Relaxed structures from a DFT study of the aqueous cleavage of the Si-O bond of Si(OH)2-O in the ring Si(OH)2O(Si(OH)2O) (a cluster model of strained SiO2) by OH⁻; 3 further explicit waters

They can include metastable forms and fragments. Learned potentials proposed many of the starting structures.

The reactants' complex (11 H, 10 O and 2 Si atoms, charge -1, singlet), relaxed in B3LYP-D4 in a continuum of water:
23
pbc="F F F"
O 0.194 -2.694 0.137
Si 0.347 -1.09 -0.171
O 1.535 -0.731 -1.13
O -1.176 -0.429 -0.566
Si -1.242 0.414 0.874
O -2.454 -0.037 1.857
O -1.313 2.022 0.74
O 0.25 -0.211 1.289
O -2.048 -2.784 1.858
O 2.904 1.402 -0.216
O 0.685 1.035 -2.979
O 0.621 2.862 -0.871
H -0.558 -2.904 0.736
H 2.443 0.572 -0.529
H -2.484 -1.015 1.989
H -0.606 2.414 0.142
H -2.788 -3.31 1.512
H 3.101 1.244 0.719
H -1.855 -3.171 2.728
H 1.038 0.345 -2.348
H 1.422 1.237 -3.574
H 1.456 2.493 -0.497
H 0.526 2.337 -1.701

The products' complex (11 H, 10 O and 2 Si atoms, charge -1, singlet), relaxed in B3LYP-D4 in a continuum of water:
23
pbc="F F F"
O 1.05 1.578 -1.605
Si -0.056 0.417 -1.934
O 0.62 -1.054 -2.106
O -1.216 0.39 -0.796
Si -1.563 0.211 0.817
O -0.817 -1.056 1.418
O -1.208 1.648 1.552
O -0.69 0.773 -3.408
O -3.213 0.172 0.951
O 1.769 -0.696 1.795
O -0.148 -2.88 -0.322
O 1.535 1.87 1.048
H 1.296 1.731 -0.658
H 0.362 -1.775 -1.462
H -3.636 -0.687 0.809
H -0.263 1.906 1.483
H -0.971 1.686 -3.566
H 0.783 -0.873 1.668
H 2.207 -1.217 1.105
H 0.607 -3.36 0.05
H -0.428 -2.22 0.395
H 1.777 0.958 1.369
H 2.204 2.477 1.399

An intermediate (11 H, 10 O and 2 Si atoms, charge -1, singlet), relaxed in B3LYP-D4 in a continuum of water:
23
pbc="F F F"
O -2.617 -0.728 -0.679
Si -2 0.577 -0.066
O -2.879 1.901 -0.548
O -1.643 0.661 1.558
Si 0.08 0.921 1.282
O 0.637 -0.437 2.064
O 0.208 2.399 2.036
O -0.344 0.858 -0.363
O 0.86 -0.95 -2.035
O 3.005 -0.796 -0.451
O 1.908 1.175 0.797
O -1.11 -2.751 -1.331
H 2.256 -1.005 -1.078
H -2.593 2.757 -0.195
H -0.081 -0.98 2.42
H -0.638 2.71 2.391
H 0.447 -0.219 -1.516
H 0.241 -1.703 -1.872
H 3.086 -1.57 0.127
H 2.367 0.392 0.324
H 2.087 1.972 0.271
H -1.558 -3.201 -2.062
H -1.723 -1.982 -1.074

An intermediate (11 H, 10 O and 2 Si atoms, charge -1, singlet), relaxed in B3LYP-D4 in a continuum of water:
23
pbc="F F F"
O 1.695 0.106 1.765
Si 0.876 -1.082 1.023
O 1.011 -2.317 2.097
O 1.394 -1.475 -0.504
Si -0.084 -1.215 -1.336
O -1.227 -2.441 -1.345
O 0.537 -1.581 -2.893
O -0.614 -0.753 0.465
O 1.643 2.561 0.728
O -0.562 0.327 -1.808
O -0.855 2.585 -0.305
O -2.227 1.047 1.574
H -0.758 1.798 -0.894
H 0.598 -3.16 1.856
H -1.734 -2.479 -0.521
H 0.997 -2.429 -2.949
H 2.256 2.663 -0.017
H 1.696 1.017 1.355
H -0.392 0.5 -2.746
H 0.733 2.631 0.327
H -1.394 2.229 0.438
H -1.942 1.14 2.495
H -1.646 0.329 1.193
